Relaxed crystal structures

NbMnCo (Cmcm), relaxed in r2SCAN:
{"group": "Cmcm", "cell": {"a": 5.026, "b": 8.318, "c": 7.881}, "sites": [["Nb", "8f", 0, 0.3282, 0.0585], ["Co", "4a", 0, 0, 0], ["Co", "4c", 0, 0.8263, 0.25], ["Mn", "8g", 0.2513, 0.0785, 0.25]]}

NbFeCo (Imma), relaxed in r2SCAN:
{"group": "Imma", "cell": {"a": 4.917, "b": 4.889, "c": 6.721}, "sites": [["Nb", "4e", 0, 0.25, 0.621], ["Fe", "4a", 0, 0, 0], ["Co", "4c", 0.25, 0.25, 0.25]]}

NbVCo (Imma), relaxed in r2SCAN:
{"group": "Imma", "cell": {"a": 5.018, "b": 4.818, "c": 6.834}, "sites": [["Nb", "4e", 0, 0.25, 0.6271], ["V", "4a", 0, 0, 0], ["Co", "4c", 0.25, 0.25, 0.25]]}

NbCoAl (Imma), relaxed in r2SCAN:
{"group": "Imma", "cell": {"a": 4.814, "b": 5.063, "c": 6.949}, "sites": [["Nb", "4e", 0, 0.25, 0.6277], ["Al", "4a", 0, 0, 0], ["Co", "4c", 0.25, 0.25, 0.25]]}

NbCo (Pnma), relaxed in r2SCAN:
{"group": "Pnma", "cell": {"a": 5.354, "b": 4.16, "c": 5.15}, "sites": [["Nb", "4c", 0.1613, 0.25, 0.1274], ["Co", "4c", 0.0637, 0.25, 0.6431]]}

NbReCo (Imma), relaxed in r2SCAN:
{"group": "Imma", "cell": {"a": 4.999, "b": 4.99, "c": 7.079}, "sites": [["Nb", "4e", 0, 0.25, 0.6266], ["Re", "4a", 0, 0, 0], ["Co", "4c", 0.25, 0.25, 0.25]]}

NbWCo (Imma), relaxed in r2SCAN:
{"group": "Imma", "cell": {"a": 5.096, "b": 5.025, "c": 7.105}, "sites": [["Nb", "4e", 0, 0.25, 0.6266], ["W", "4a", 0, 0, 0], ["Co", "4c", 0.25, 0.25, 0.25]]}

NbCoOs (Imma), relaxed in r2SCAN:
{"group": "Imma", "cell": {"a": 4.827, "b": 5.1, "c": 7.035}, "sites": [["Nb", "4e", 0, 0.25, 0.619], ["Os", "4a", 0, 0, 0], ["Co", "4c", 0.25, 0.25, 0.25]]}

NbTcCo (Imma), relaxed in r2SCAN:
{"group": "Imma", "cell": {"a": 4.997, "b": 4.931, "c": 7.064}, "sites": [["Nb", "4e", 0, 0.25, 0.6263], ["Tc", "4a", 0, 0, 0], ["Co", "4c", 0.25, 0.25, 0.25]]}
